Relaxed point defects in YHI2 (P63/mmc)

Each is one defect in a periodic cell, named by the atoms that it adds and removes. Nearby atoms may have rearranged, and its site needn't be the most stable one. Unless it was free, the lattice is the bulk crystal's, which may come from another functional.

One I vacancy (H14I27Y14, charge +1), loosely relaxed in r2SCAN+rVV10:
55
Lattice="7.9698 6.902 0 -1.9924 10.3531 0 0 0 15.4533" pbc="T T T"
I 0.001 4.608 1.747
I 3.98 4.602 1.741
I 0.001 11.5 1.747
I 3.985 11.505 1.741
I 5.976 14.958 1.742
I 1.996 8.053 1.751
I 5.981 8.053 1.75
H 0 2.299 3.865
Y 1.985 3.453 3.866
H 1.99 5.75 3.867
H 5.976 5.754 3.866
Y -0.009 6.907 3.869
Y 3.98 6.905 3.87
Y 7.965 6.904 3.866
H -0.001 9.2 3.867
H 3.987 9.204 3.866
Y 1.981 10.357 3.87
Y 5.973 10.358 3.867
H 1.994 12.65 3.866
H 5.975 12.651 3.866
Y 3.977 13.812 3.864
I 0.004 4.597 5.995
I 3.985 4.601 5.987
I 1.995 8.048 5.989
I 5.993 8.055 5.992
I -0.01 11.505 5.998
I 3.983 11.508 5.986
I 5.977 14.955 5.988
I 1.97 5.69 9.481
I 6.025 5.786 9.484
I 4.045 9.211 9.477
I -0.035 9.257 9.474
I 5.995 12.588 9.485
I 1.931 12.666 9.486
H 6.168 8.162 11.447
H -0.19 11.607 11.444
H 0.013 4.388 11.453
H 4.003 4.616 11.608
Y 0.008 6.903 11.562
Y 3.994 6.898 11.563
H 1.993 8.047 11.552
Y 2.004 10.346 11.562
H 3.972 11.508 11.606
Y 3.992 13.793 11.593
H 5.978 14.93 11.606
Y 2.075 3.478 11.681
Y 5.914 10.392 11.679
Y 5.979 17.167 11.676
I -0.002 2.293 13.725
I 1.979 5.762 13.692
I 5.962 5.756 13.706
I 0.025 9.209 13.688
I 3.984 9.182 13.692
I 1.996 12.623 13.714
I 6 12.663 13.708

One I vacancy (H14I27Y14, charge -1), relaxed in r2SCAN+rVV10:
55
Lattice="7.9698 6.902 0 -1.9924 10.3531 0 0 0 15.4533" pbc="T T T"
I -0.002 4.608 1.766
I 3.984 4.602 1.759
I 1.994 8.057 1.761
I 5.972 8.053 1.767
I 0.009 11.501 1.768
I 3.986 11.503 1.756
I 5.979 14.955 1.759
H 0.001 2.301 3.865
Y 1.984 3.457 3.872
H 1.994 5.751 3.872
H 5.977 5.75 3.87
Y -0.004 6.905 3.874
Y 3.979 6.91 3.874
Y 7.962 6.909 3.871
H 0 9.202 3.872
H 3.987 9.205 3.873
Y 1.987 10.358 3.875
Y 5.97 10.358 3.874
H 1.992 12.653 3.872
H 5.976 12.653 3.872
Y 3.977 13.808 3.869
I 0.003 4.596 5.99
I 3.987 4.603 5.98
I 1.995 8.053 5.986
I 5.986 8.056 5.989
I -0.006 11.506 5.988
I 3.984 11.507 5.986
I 5.978 14.954 5.979
I 6.02 5.786 9.448
I 6.004 12.59 9.446
I 1.92 12.662 9.449
I 1.959 5.714 9.461
I 4.047 9.183 9.461
I -0.016 9.252 9.455
Y 0.014 0.121 11.607
Y 1.881 3.379 11.612
H 0 4.563 11.555
H 4.036 4.624 11.568
Y -0.011 6.905 11.572
Y 3.997 6.871 11.576
H 1.993 8.052 11.554
H 6.011 8.056 11.556
Y 6.099 10.272 11.592
Y 2.017 10.368 11.567
H -0.024 11.523 11.559
H 3.922 11.54 11.556
Y 3.997 13.792 11.556
H 5.983 14.893 11.56
I 5.989 5.75 13.695
I 1.978 5.754 13.688
I 0.015 9.208 13.687
I 3.992 9.187 13.681
I 5.984 12.643 13.691
I 1.988 12.665 13.693
I -0.004 2.293 13.846

One H vacancy (H13I28Y14, charge -1), relaxed in r2SCAN+rVV10:
55
Lattice="7.9698 6.902 0 -1.9924 10.3531 0 0 0 15.4533" pbc="T T T"
I 3.985 4.612 1.733
I 1.991 8.052 1.736
I 3.98 11.502 1.727
I 5.98 14.96 1.719
I 0 4.589 1.77
I 5.986 8.07 1.759
I -0.017 11.519 1.777
Y 1.999 3.465 3.865
H 5.963 5.735 3.865
H 2.008 5.787 3.865
Y -0.02 6.913 3.864
Y 3.983 6.906 3.862
Y 7.958 6.895 3.864
H 0.012 9.17 3.865
H 3.957 9.191 3.863
Y 1.987 10.369 3.863
Y 5.964 10.359 3.862
H 2.03 12.644 3.864
H 5.956 12.687 3.864
Y 3.991 13.816 3.863
I 0 4.589 5.957
I 3.986 4.612 5.994
I 1.993 8.052 5.99
I 5.986 8.07 5.967
I -0.016 11.519 5.95
I 3.98 11.501 5.998
I 5.98 14.959 6.007
I 0.004 2.299 9.475
I 1.992 5.747 9.476
I 5.978 5.751 9.479
I 0 9.201 9.477
I 3.985 9.198 9.48
I 5.981 12.65 9.479
I 1.991 12.653 9.477
Y 2 3.444 11.592
H 0.006 4.602 11.589
H 3.981 4.603 11.59
Y 0.007 6.897 11.591
Y 3.993 6.894 11.591
H 1.993 8.049 11.589
H 5.979 8.055 11.589
Y -1.986 10.349 11.591
Y 1.999 10.349 11.591
Y 5.988 10.347 11.591
H 0 11.502 11.59
H 3.987 11.502 11.589
Y 3.992 13.8 11.591
H 5.977 14.955 11.59
I 0.005 2.298 13.707
I 1.993 5.747 13.707
I 5.98 5.751 13.704
I 0.001 9.2 13.704
I 3.986 9.199 13.702
I 5.982 12.649 13.702
I 1.994 12.652 13.705

One Y vacancy (H14I28Y13, charge -3), loosely relaxed in r2SCAN+rVV10:
55
Lattice="7.9698 6.902 0 -1.9924 10.3531 0 0 0 15.4533" pbc="T T T"
I 3.931 4.579 1.69
I 0.002 4.662 1.693
I 2.039 8.029 1.696
I -0.022 11.485 1.746
I 5.967 14.987 1.748
I 6.012 8.047 1.754
I 3.985 11.507 1.759
H -0.004 2.646 3.865
Y 1.941 3.415 3.861
H 5.673 5.579 3.861
H 1.992 5.757 3.863
Y 4.044 6.892 3.861
Y -0.025 6.968 3.864
H 0.296 9.035 3.862
H 3.97 9.213 3.864
Y 1.929 10.34 3.861
Y 6.02 10.317 3.861
H 5.98 12.638 3.861
H 2.007 12.666 3.864
Y 3.988 13.866 3.861
I 3.932 4.58 6.032
I 0.004 4.659 6.031
I 2.042 8.032 6.028
I 6.013 8.048 5.968
I -0.019 11.487 5.978
I 3.987 11.506 5.963
I 5.965 14.992 5.972
I 0.003 2.294 9.471
I 1.995 5.75 9.484
I 5.983 5.753 9.47
I -0.004 9.201 9.474
I 3.992 9.201 9.479
I 1.993 12.647 9.477
I 5.976 12.653 9.478
Y 2 3.438 11.589
H 0.005 4.603 11.588
H 3.983 4.602 11.589
Y 0.003 6.901 11.589
Y 4.003 6.897 11.589
H 1.995 8.049 11.588
H 5.982 8.054 11.589
Y -1.985 10.349 11.59
Y 1.999 10.344 11.59
Y 5.991 10.348 11.59
H -0.001 11.5 11.589
H 3.987 11.503 11.589
Y 3.99 13.802 11.589
H 5.976 14.958 11.588
I 0.005 2.296 13.708
I 1.996 5.749 13.693
I 5.983 5.752 13.709
I -0.003 9.201 13.706
I 3.993 9.2 13.7
I 1.995 12.648 13.702
I 5.977 12.655 13.7

One Y vacancy (H14I28Y13, charge -2, atomic moments summing to 0.7 μB), loosely relaxed in r2SCAN+rVV10:
55
Lattice="7.9698 6.902 0 -1.9924 10.3531 0 0 0 15.4533" pbc="T T T"
I 3.953 4.603 1.705
I 2.037 8.036 1.717
I -0.009 4.626 1.755
I 6.003 8.052 1.787
I -0.025 11.497 1.783
I 3.966 11.515 1.762
I 5.97 14.974 1.766
H -0.007 2.562 3.863
Y 2.026 3.425 3.862
H 5.715 5.611 3.862
H 1.996 5.745 3.863
Y 4.029 6.899 3.861
Y -0.022 6.954 3.862
H 0.279 9.052 3.862
H 3.965 9.216 3.863
Y 1.935 10.345 3.862
Y 5.952 10.32 3.862
H 5.966 12.642 3.862
H 2.028 12.67 3.863
Y 3.998 13.859 3.862
I 6.007 8.05 5.933
I -0.022 11.499 5.944
I -0.008 4.626 5.968
I 3.954 4.604 6.018
I 2.039 8.036 6.007
I 3.968 11.514 5.962
I 5.971 14.975 5.957
I 0.005 2.297 9.472
I 1.994 5.749 9.479
I 5.982 5.753 9.472
I -0.003 9.202 9.475
I 3.99 9.202 9.48
I 1.992 12.652 9.475
I 5.977 12.652 9.479
Y 2 3.441 11.589
H 0.006 4.605 11.588
H 3.981 4.604 11.588
Y 0.004 6.901 11.589
Y 4 6.897 11.588
H 1.995 8.049 11.588
H 5.98 8.054 11.588
Y 1.998 10.348 11.589
Y 5.991 10.347 11.59
Y -1.986 10.35 11.59
H 0 11.502 11.588
H 3.988 11.505 11.589
Y 3.99 13.803 11.589
H 5.976 14.957 11.589
I 0.006 2.298 13.707
I 1.995 5.75 13.699
I 5.98 5.752 13.706
I -0.002 9.202 13.703
I 3.989 9.201 13.698
I 1.992 12.651 13.703
I 5.978 12.653 13.699

One interstitial I atom (H14I29Y14, charge +1), loosely relaxed in r2SCAN+rVV10:
57
Lattice="7.9698 6.902 0 -1.9924 10.3531 0 0 0 15.4533" pbc="T T T"
I 0.036 4.5 1.678
I 4.015 4.495 1.687
I 2.012 7.954 1.674
I 6.002 7.962 1.668
I 0.04 11.413 1.666
I 4.029 11.417 1.686
I 6.002 14.842 1.682
Y -1.964 10.233 3.73
H 0.035 2.196 3.773
Y 2.019 3.343 3.774
H 2.026 5.644 3.778
H 6.008 5.608 3.766
Y 0.02 6.799 3.78
Y 3.994 6.78 3.755
H 0.038 9.069 3.752
H 4.011 9.093 3.771
Y 2.041 10.244 3.757
Y 6.009 10.251 3.772
H 2.04 12.554 3.789
H 6.003 12.552 3.793
Y 4.009 13.695 3.808
I 5.996 7.873 5.782
I 0.056 11.332 5.794
I 0.039 4.508 5.87
I 4.003 4.485 5.922
I 2.028 7.943 5.893
I 4.034 11.375 5.926
I 6.015 14.857 5.907
I 1.272 2.474 8.924
I 6.552 9.467 8.872
I 5.926 5.847 9.643
I 1.996 5.924 9.632
I 3.613 9.241 9.589
I -0.074 9.263 9.645
I 2.258 12.726 9.6
I 5.936 12.899 9.665
H -0.028 4.56 11.572
H 5.935 8.196 11.639
Y 2.051 3.576 11.727
H 3.976 4.696 11.749
Y -0.004 6.99 11.746
Y 7.931 6.961 11.736
Y 5.866 10.483 11.722
H -0.029 11.638 11.67
Y 3.936 6.994 11.761
H 1.933 8.162 11.769
Y 1.925 10.454 11.801
H 3.959 11.589 11.766
Y 4.005 13.944 11.815
H 5.945 15.092 11.788
I -0.032 2.395 13.742
I 1.948 5.818 13.831
I 5.946 5.881 13.848
I -0.057 9.299 13.838
I 3.95 9.285 13.835
I 1.97 12.748 13.845
I 5.987 12.732 13.832

One interstitial H atom (H15I28Y14, charge +1), relaxed in r2SCAN+rVV10:
57
Lattice="7.9698 6.902 0 -1.9924 10.3531 0 0 0 15.4533" pbc="T T T"
H 4.992 15.564 0.006
I 5.936 15.018 1.568
I 3.958 4.647 1.729
I -0.008 4.652 1.741
I 1.971 8.086 1.739
I 5.96 8.112 1.724
I -0.024 11.551 1.726
I 3.964 11.551 1.723
H -0.02 2.345 3.837
H 5.977 5.787 3.8
Y 3.971 6.953 3.844
Y 7.937 6.975 3.843
H -0.07 9.206 3.777
H 3.966 9.247 3.83
Y 1.967 10.402 3.83
Y 5.948 10.407 3.837
H 1.974 12.697 3.835
H 5.965 12.763 3.78
Y 3.932 13.849 3.843
Y 1.97 3.491 3.852
H 1.978 5.795 3.856
Y 0.024 6.922 3.882
I -0.015 11.536 5.947
I 3.974 11.559 5.943
I 5.96 15.003 5.932
I -0.02 4.636 5.964
I 3.977 4.646 5.959
I 1.985 8.102 5.96
I 5.965 8.094 5.955
I 0.041 2.313 9.506
I 2.033 5.764 9.492
I 6.027 5.77 9.519
I 0.043 9.221 9.491
I 4.037 9.229 9.486
I 2.036 12.688 9.499
I 6.018 12.676 9.494
Y 2.047 3.47 11.62
H 0.047 4.621 11.62
Y 0.046 6.915 11.605
Y 3.991 6.946 11.573
H 2.037 8.075 11.596
Y -1.91 10.374 11.605
Y 2.048 10.377 11.597
Y 6.037 10.363 11.613
H 0.05 11.526 11.614
H 4.037 11.525 11.612
Y 4.046 13.795 11.605
H 6.009 14.983 11.647
H 4.083 4.662 11.67
H 6.018 8.012 11.667
I 0.05 2.319 13.726
I 2.039 5.783 13.717
I 0.059 9.225 13.716
I 4.027 9.218 13.712
I 2.041 12.67 13.722
I 6.024 12.662 13.724
I 6.054 5.752 13.873

One interstitial H atom (H15I28Y14, charge -1), loosely relaxed in r2SCAN+rVV10:
57
Lattice="7.9698 6.902 0 -1.9924 10.3531 0 0 0 15.4533" pbc="T T T"
I -0.004 11.492 1.298
I -0.004 4.585 1.768
I 3.953 4.585 1.759
I 5.996 8.025 1.753
I 1.991 8.08 1.76
I 3.966 11.5 1.767
I 5.98 14.959 1.77
H 0.004 2.284 3.863
Y 1.975 3.244 3.864
H 5.926 5.716 3.863
H 1.981 5.8 3.863
Y 0.014 6.883 3.863
Y 3.971 6.901 3.863
H -0.005 9.213 3.863
H 4.04 9.168 3.863
Y 5.937 10.336 3.863
Y -1.821 10.457 3.863
Y 1.794 10.466 3.861
H -0.016 11.508 3.861
H 1.967 12.649 3.864
H 5.971 12.648 3.863
Y 3.973 13.834 3.863
I -0.003 4.586 5.958
I 3.953 4.586 5.967
I 5.997 8.026 5.971
I 1.992 8.081 5.965
I 3.966 11.5 5.957
I 5.98 14.96 5.956
I -0.005 11.494 6.425
I -0.022 2.31 9.505
I 1.996 5.743 9.467
I 5.982 5.757 9.471
I -0.002 9.177 9.505
I 3.978 9.203 9.471
I 2.014 12.663 9.505
I 5.977 12.652 9.472
Y 2.001 3.447 11.589
H 0 4.611 11.589
H 3.987 4.62 11.589
Y 0.012 6.889 11.59
Y 3.993 6.897 11.589
H 2.008 8.041 11.589
H 5.962 8.046 11.589
Y -1.985 10.348 11.59
Y 2.002 10.345 11.589
Y 5.977 10.348 11.589
H 0.002 11.504 11.589
H 3.996 11.5 11.59
Y 3.998 13.804 11.59
H 5.969 14.948 11.589
I -0.022 2.31 13.674
I 1.996 5.744 13.711
I 5.983 5.756 13.708
I 0 9.177 13.674
I 3.979 9.202 13.709
I 2.014 12.664 13.674
I 5.978 12.652 13.708

One interstitial Y atom (H14I28Y15, charge +3), relaxed in r2SCAN+rVV10:
57
Lattice="7.9698 6.902 0 -1.9924 10.3531 0 0 0 15.4533" pbc="T T T"
I 5.973 14.87 1.749
I 0.011 4.617 1.823
I 3.966 4.61 1.829
I 1.997 8.043 1.827
I 5.903 8.101 1.754
I 0.072 11.547 1.752
I 3.98 11.509 1.822
H 0.002 2.272 3.88
H 5.998 5.772 3.881
H -0.031 9.214 3.878
H 4.028 9.187 3.91
H 1.952 12.628 3.91
H 5.971 12.703 3.911
Y 1.976 3.499 3.982
H 1.989 5.755 3.968
Y 0.031 6.892 3.979
Y 3.944 6.885 3.982
Y 7.962 6.908 4.019
Y 2.027 10.322 3.965
Y 5.984 10.417 3.965
Y 3.923 13.792 3.97
I 5.972 8.07 6.036
I 0.007 11.507 6.036
I 5.971 14.951 6.037
I -0.003 4.605 6.072
I 3.983 4.608 6.07
I 1.986 8.058 6.07
I 3.983 11.505 6.052
I 0.002 2.307 9.413
I 1.992 5.753 9.398
I 5.966 5.753 9.413
I 0 9.194 9.412
I 3.986 9.202 9.381
I 1.99 12.653 9.378
I 5.975 12.656 9.378
Y -1.99 10.351 11.431
Y 2.051 3.466 11.479
H 0.002 4.557 11.538
H 4.02 4.631 11.54
Y -0.01 6.845 11.483
Y 3.948 6.938 11.485
H 1.947 8.072 11.538
Y 2.026 10.376 11.468
Y 5.942 10.367 11.469
H 3.984 11.505 11.484
Y 3.995 13.762 11.467
H 6.005 8.046 11.572
H -0.027 11.488 11.567
H 5.97 14.985 11.569
I 1.992 5.752 13.626
I 3.976 9.218 13.623
I 2.007 12.65 13.622
I 5.962 12.642 13.623
I 0 2.39 13.701
I 5.9 5.71 13.699
I 0.07 9.158 13.697
Y 7.968 6.904 15.452

One interstitial Y atom (H14I28Y15, charge +2, atomic moments summing to 0.6 μB), relaxed in r2SCAN+rVV10:
57
Lattice="7.9698 6.902 0 -1.9924 10.3531 0 0 0 15.4533" pbc="T T T"
Y 7.968 6.904 -0.001
I 5.851 8.13 1.724
I 0.119 11.579 1.729
I 5.97 14.813 1.726
I 0.012 4.613 1.809
I 3.967 4.614 1.814
I 1.985 8.044 1.811
I 3.984 11.514 1.817
H -0.001 2.293 3.857
H 5.979 5.764 3.857
Y 7.959 6.911 3.881
H -0.016 9.206 3.857
H 4.013 9.193 3.907
Y 2.011 10.331 3.943
Y 5.982 10.403 3.946
H 1.96 12.64 3.91
H 5.973 12.693 3.912
Y 1.975 3.492 3.96
H 1.988 5.76 3.951
Y 0.019 6.898 3.955
Y 3.952 6.893 3.957
Y 3.932 13.804 3.951
I 5.992 8.056 5.995
I -0.018 11.497 5.994
I 3.981 11.507 6.039
I 5.969 14.98 5.996
I -0.007 4.605 6.057
I 3.98 4.611 6.055
I 1.985 8.061 6.052
I 1.992 5.752 9.412
I 3.99 9.198 9.397
I 1.99 12.649 9.392
I 5.977 12.656 9.394
I 0.006 2.277 9.454
I 5.993 5.766 9.456
I -0.021 9.204 9.454
Y 2.04 3.454 11.5
H 0.001 4.568 11.537
H 4.011 4.621 11.539
Y -0.009 6.859 11.504
Y 3.963 6.928 11.507
H 1.962 8.066 11.542
Y 2.02 10.367 11.491
Y 5.956 10.361 11.493
H 3.986 11.501 11.499
Y 3.994 13.769 11.489
H 5.988 8.054 11.592
Y -1.986 10.348 11.57
H -0.006 11.496 11.592
H 5.972 14.966 11.593
I 1.989 5.746 13.633
I 3.987 9.217 13.638
I 2.006 12.643 13.637
I 5.959 12.648 13.638
I 0.003 2.446 13.725
I 5.855 5.679 13.722
I 0.123 9.132 13.725

I in place of one Y atom (H14I29Y13, charge +2), relaxed in r2SCAN+rVV10:
56
Lattice="7.9698 6.902 0 -1.9924 10.3531 0 0 0 15.4533" pbc="T T T"
I 1.974 7.991 1.685
I 5.826 8.131 1.661
I 3.961 11.449 1.687
I 0.147 11.575 1.701
I 6.035 14.779 1.716
I 4.21 4.689 1.83
I 0.062 4.418 1.85
H 0.241 9.012 3.835
I -1.836 10.261 3.798
Y 2.263 3.536 3.865
H 2.067 5.745 3.861
H 6.454 6.522 3.904
Y 0.067 6.814 3.859
Y 3.845 7.044 3.869
H 7.631 8.424 3.89
H 3.908 9.225 3.863
Y 1.988 10.29 3.858
Y 5.815 10.353 3.869
H 5.992 12.538 3.861
H 2.087 12.622 3.858
Y 4.068 13.573 3.865
I 0.061 4.428 5.877
I 4.203 4.686 5.9
I 1.959 7.999 6.032
I 3.957 11.452 6.038
I 0.123 11.565 5.991
I 6.032 14.809 5.982
I 5.831 8.13 6.066
I -0.049 2.341 9.478
I 1.946 5.777 9.473
I 5.929 5.793 9.476
I -0.05 9.24 9.471
I 3.932 9.243 9.487
I 1.937 12.693 9.47
I 5.931 12.697 9.46
Y 1.945 3.483 11.59
H 3.94 4.628 11.59
H -0.07 4.653 11.593
Y -0.042 6.945 11.587
Y 3.936 6.941 11.587
Y 7.928 6.945 11.587
H 1.939 8.097 11.583
H 5.929 8.094 11.588
Y 1.933 10.392 11.586
Y 5.93 10.377 11.588
H -0.054 11.547 11.589
H 3.941 11.572 11.588
Y 3.956 13.859 11.587
H 5.928 14.997 11.588
I -0.049 2.34 13.701
I 1.948 5.779 13.704
I 5.931 5.792 13.701
I -0.048 9.238 13.701
I 3.927 9.246 13.684
I 1.942 12.689 13.709
I 5.935 12.698 13.719

I in place of one Y atom (H14I29Y13, charge -2), loosely relaxed in r2SCAN+rVV10:
56
Lattice="7.9698 6.902 0 -1.9924 10.3531 0 0 0 15.4533" pbc="T T T"
I 5.677 8.235 1.194
I 2.051 7.962 1.726
I 0.222 11.51 1.664
I 6.122 14.693 1.66
I 0.159 4.494 1.76
I 4.224 4.622 1.834
I 4.073 11.431 1.788
H 0.165 2.309 3.866
Y 2.158 3.367 3.862
H 2.168 5.711 3.861
H 6.343 5.77 3.852
Y 0.105 6.86 3.861
Y 4.074 6.991 3.859
I 7.404 7.152 3.857
H 0.283 8.998 3.861
H 4.108 9.134 3.861
Y 6.093 10.159 3.862
Y 1.988 10.273 3.861
H 6.123 12.472 3.861
H 2.131 12.607 3.86
Y 4.211 13.627 3.86
I 4.226 4.623 5.885
I 4.073 11.432 5.934
I 0.159 4.496 5.965
I 2.053 7.962 5.993
I 0.221 11.51 6.057
I 6.122 14.698 6.059
I 5.682 8.24 6.524
I -0.106 2.352 9.5
I 1.882 5.805 9.467
I 5.866 5.787 9.497
I -0.125 9.253 9.475
I 3.819 9.278 9.53
I 1.878 12.718 9.479
I 5.866 12.687 9.481
Y 1.883 3.505 11.587
H -0.109 4.666 11.587
H 3.859 4.661 11.587
Y -0.109 6.948 11.587
Y 7.859 6.948 11.587
Y 3.868 6.955 11.587
H 1.844 8.091 11.588
H 5.85 8.103 11.586
Y 1.86 10.413 11.586
Y 5.857 10.4 11.587
H -0.116 11.563 11.588
H 3.86 11.576 11.587
Y 3.877 13.844 11.586
H 5.871 14.996 11.587
I 3.819 9.279 13.643
I -0.106 2.352 13.676
I 1.884 5.805 13.707
I 5.865 5.787 13.674
I -0.126 9.252 13.7
I 1.882 12.719 13.695
I 5.867 12.687 13.693

I in place of one Y atom (H14I29Y13, charge -4), loosely relaxed in r2SCAN+rVV10:
56
Lattice="7.9698 6.902 0 -1.9924 10.3531 0 0 0 15.4533" pbc="T T T"
I 5.763 8.168 0.956
I 4.081 4.522 1.625
I 0.113 4.582 1.624
I 0.189 11.483 1.696
I 6.076 14.809 1.695
I 2.127 7.951 1.757
I 4.11 11.39 1.786
H 5.632 5.247 3.844
H 0.279 2.877 3.852
Y 2.169 3.466 3.856
H 2.112 5.659 3.856
Y 4.325 6.793 3.856
Y 0.093 6.87 3.858
I 7.274 7.334 3.875
H 0.32 8.995 3.86
H 4.335 8.994 3.857
Y 6.255 10.137 3.854
Y 2.024 10.26 3.859
H 2.116 12.59 3.855
H 6.164 12.581 3.857
Y 4.121 13.653 3.855
I 4.114 11.391 5.926
I 2.126 7.951 5.958
I 0.196 11.487 6.028
I 6.077 14.802 6.027
I 4.09 4.526 6.081
I 0.116 4.579 6.088
I 5.748 8.169 6.777
I -0.082 2.37 9.521
I 1.899 5.818 9.477
I 5.875 5.771 9.526
I -0.12 9.254 9.466
I 3.824 9.285 9.547
I 1.88 12.706 9.481
I 5.875 12.696 9.475
Y 1.895 3.511 11.591
H -0.105 4.684 11.589
H 3.867 4.651 11.588
Y -0.098 6.953 11.589
Y 3.881 6.964 11.59
Y 7.868 6.953 11.589
H 1.84 8.101 11.59
H 5.861 8.109 11.59
Y 1.863 10.413 11.59
Y 5.865 10.405 11.59
H -0.106 11.557 11.589
H 3.872 11.574 11.59
Y 3.884 13.837 11.589
H 5.897 14.993 11.588
I 3.828 9.284 13.635
I -0.081 2.369 13.657
I 1.898 5.818 13.701
I 5.875 5.772 13.652
I -0.121 9.253 13.711
I 1.882 12.706 13.699
I 5.875 12.697 13.703

I in place of one Y atom (H14I29Y13, charge +1, atomic moments summing to 0.7 μB), loosely relaxed in r2SCAN+rVV10:
56
Lattice="7.9698 6.902 0 -1.9924 10.3531 0 0 0 15.4533" pbc="T T T"
I 5.783 8.161 1.637
I 1.963 7.996 1.688
I 3.961 11.457 1.694
I 0.188 11.606 1.691
I 6.034 14.717 1.693
I 4.219 4.701 1.84
I 0.067 4.407 1.862
I -1.866 10.267 3.74
H 0.24 9.012 3.823
Y 2.272 3.528 3.87
H 2.067 5.748 3.863
Y 0.054 6.819 3.858
Y 3.843 7.054 3.869
H 7.613 8.422 3.937
H 3.892 9.233 3.863
Y 1.974 10.303 3.86
Y 5.808 10.348 3.869
H 5.997 12.523 3.862
H 2.104 12.637 3.862
Y 4.087 13.58 3.868
H 6.446 6.516 3.971
I 0.063 4.424 5.868
I 4.211 4.696 5.896
I 1.945 8.004 6.026
I 3.958 11.46 6.031
I 0.149 11.587 5.996
I 6.032 14.772 5.988
I 5.792 8.155 6.076
I -0.051 2.338 9.477
I 1.946 5.782 9.462
I 5.933 5.79 9.473
I -0.047 9.242 9.47
I 3.927 9.242 9.481
I 1.944 12.696 9.47
I 5.934 12.688 9.464
Y 1.95 3.488 11.587
H -0.051 4.644 11.589
H 3.941 4.641 11.587
Y -0.037 6.936 11.587
Y 3.94 6.937 11.587
Y 7.93 6.938 11.587
H 1.936 8.087 11.586
H 5.929 8.094 11.588
Y 1.949 10.389 11.586
Y 5.93 10.385 11.587
H -0.046 11.546 11.588
H 3.939 11.557 11.587
Y 3.952 13.842 11.585
H 5.934 14.991 11.587
I -0.05 2.339 13.7
I 1.947 5.781 13.714
I 5.934 5.788 13.7
I -0.046 9.241 13.703
I 3.924 9.243 13.692
I 1.948 12.694 13.704
I 5.936 12.687 13.712

I in place of one Y atom (H14I29Y13, charge -1, atomic moments summing to 0.7 μB), loosely relaxed in r2SCAN+rVV10:
56
Lattice="7.9698 6.902 0 -1.9924 10.3531 0 0 0 15.4533" pbc="T T T"
I 5.754 8.198 1.265
I 2.05 7.977 1.71
I 0.152 11.492 1.711
I 6.092 14.759 1.716
I 0.148 4.52 1.757
I 4.214 4.613 1.842
I 4.054 11.413 1.754
Y 4.009 6.982 3.842
Y 6.076 10.225 3.843
H 0.123 2.347 3.873
Y 2.142 3.372 3.865
H 2.152 5.726 3.859
H 6.344 5.774 3.916
Y 0.1 6.87 3.866
I 7.383 7.165 3.863
H 0.292 8.998 3.87
H 4.11 9.135 3.857
Y 1.988 10.276 3.866
H 6.097 12.469 3.858
H 2.125 12.597 3.865
Y 4.183 13.588 3.868
I 4.217 4.621 5.875
I 0.148 4.511 5.962
I 2.074 7.971 6.009
I 4.072 11.397 5.965
I 0.181 11.502 6.03
I 6.103 14.726 6.031
I 5.806 8.165 6.415
I -0.097 2.354 9.496
I 1.888 5.804 9.467
I 5.867 5.781 9.493
I -0.118 9.253 9.471
I 3.85 9.266 9.495
I 1.883 12.713 9.477
I 5.873 12.689 9.48
Y 1.89 3.508 11.587
H -0.109 4.665 11.587
H 3.869 4.657 11.586
Y -0.103 6.949 11.586
Y 7.862 6.946 11.585
Y 3.875 6.952 11.584
H 1.86 8.097 11.581
H 5.859 8.104 11.583
Y 1.874 10.405 11.581
Y 5.869 10.401 11.585
H -0.107 11.558 11.585
H 3.867 11.567 11.582
Y 3.885 13.841 11.587
H 5.874 14.998 11.586
I -0.099 2.354 13.675
I 1.89 5.807 13.704
I 5.867 5.786 13.677
I -0.12 9.256 13.698
I 3.842 9.27 13.659
I 1.884 12.711 13.696
I 5.873 12.689 13.697

I in place of one Y atom (H14I29Y13, charge -3, atomic moments summing to 0.7 μB), relaxed in r2SCAN+rVV10:
56
Lattice="7.9698 6.902 0 -1.9924 10.3531 0 0 0 15.4533" pbc="T T T"
I 5.729 8.203 1.078
I 0.14 4.518 1.722
I 4.136 4.556 1.71
I 0.228 11.487 1.669
I 6.113 14.762 1.673
I 2.121 7.943 1.75
I 4.105 11.422 1.801
H 0.221 2.535 3.864
Y 2.168 3.404 3.86
H 5.885 5.478 3.856
H 2.171 5.661 3.859
Y 0.113 6.863 3.861
Y 4.256 6.861 3.858
I 7.403 7.25 3.859
H 0.316 8.995 3.86
H 4.241 9.042 3.86
Y 6.153 10.134 3.862
Y 2.022 10.261 3.859
H 6.143 12.535 3.861
H 2.128 12.609 3.859
Y 4.155 13.701 3.859
I 4.105 11.423 5.919
I 0.143 4.519 6.001
I 4.139 4.559 6.009
I 2.124 7.944 5.968
I 0.227 11.486 6.05
I 6.114 14.764 6.048
I 5.734 8.209 6.643
I -0.099 2.369 9.511
I 1.881 5.816 9.472
I 5.862 5.788 9.513
I -0.137 9.259 9.476
I 3.816 9.286 9.535
I 1.874 12.719 9.483
I 5.861 12.695 9.478
Y 1.879 3.513 11.588
H -0.118 4.684 11.588
H 3.851 4.663 11.587
Y -0.115 6.955 11.587
Y 3.865 6.966 11.588
Y 7.853 6.96 11.587
H 1.834 8.1 11.588
H 5.845 8.114 11.587
Y 1.853 10.416 11.586
Y 5.855 10.406 11.587
H -0.118 11.565 11.588
H 3.858 11.582 11.587
Y 3.873 13.851 11.587
H 5.874 15.002 11.588
I 3.816 9.288 13.639
I -0.099 2.368 13.665
I 1.881 5.815 13.703
I 5.861 5.789 13.662
I -0.137 9.259 13.7
I 1.874 12.719 13.691
I 5.861 12.695 13.695
